Relaxed surfaces of PuLa5AmTh8 (P3m1)

Miller indices refer to the conventional cell with roughly a = 3.6 Å, c = 43.9 Å. A slab's termination, or an adsorbate's site, needn't be the most stable one. Unless it was free, the lattice is the bulk crystal's, which may come from another functional.

A (0001) slab (2 Am, 10 La, 2 Pu and 16 Th atoms, net moment 0.7 μB), relaxed in r2SCAN+rVV10 with the first 26 atoms held:
30
Lattice="3.5759 0 0 -1.788 3.0968 0 0 0 100.6025" pbc="T T F"
La 1.788 1.032 13.862
Pu 0 0 16.752
La 0 2.065 19.681
Th 1.788 1.032 22.648
Th 0 0 25.507
Th 0 2.065 28.366
La 1.788 1.032 31.344
Th 0 0 34.326
Th 0 2.065 37.16
La 1.788 1.032 40.138
Th 0 0 43.118
Th 0 2.065 45.982
Th 1.788 1.032 48.836
La 0 0 51.766
Am 0 2.065 54.823
La 1.788 1.032 57.808
Pu 0 0 60.698
La 0 2.065 63.627
Th 1.788 1.032 66.595
Th 0 0 69.453
Th 0 2.065 72.312
La 1.788 1.032 75.29
Th 0 0 78.273
Th 0 2.065 81.106
La 1.788 1.032 84.085
Th 0 0 87.065
La 0 0 7.947
Am 0 2.065 10.865
Th 0 2.065 89.916
Th 1.788 1.032 92.766

A (0001) slab (2 Am, 10 La, 2 Pu and 16 Th atoms, net moment 0.2 μB), relaxed in r2SCAN+rVV10 with the first 26 atoms held:
30
Lattice="3.5759 0 0 -1.788 3.0968 0 0 0 100.6035" pbc="T T F"
Th 0 0 13.646
Th 0 2.065 16.505
La 1.788 1.032 19.483
Th 0 0 22.465
Th 0 2.065 25.299
La 1.788 1.032 28.278
Th 0 0 31.258
Th 0 2.065 34.121
Th 1.788 1.032 36.975
La 0 0 39.906
Am 0 2.065 42.962
La 1.788 1.032 45.947
Pu 0 0 48.837
La 0 2.065 51.766
Th 1.788 1.032 54.734
Th 0 0 57.592
Th 0 2.065 60.451
La 1.788 1.032 63.429
Th 0 0 66.412
Th 0 2.065 69.245
La 1.788 1.032 72.224
Th 0 0 75.204
Th 0 2.065 78.068
Th 1.788 1.032 80.922
La 0 0 83.852
Am 0 2.065 86.909
La 0 2.065 7.936
Th 1.788 1.032 10.792
La 1.788 1.032 89.894
Pu 0 0 92.819
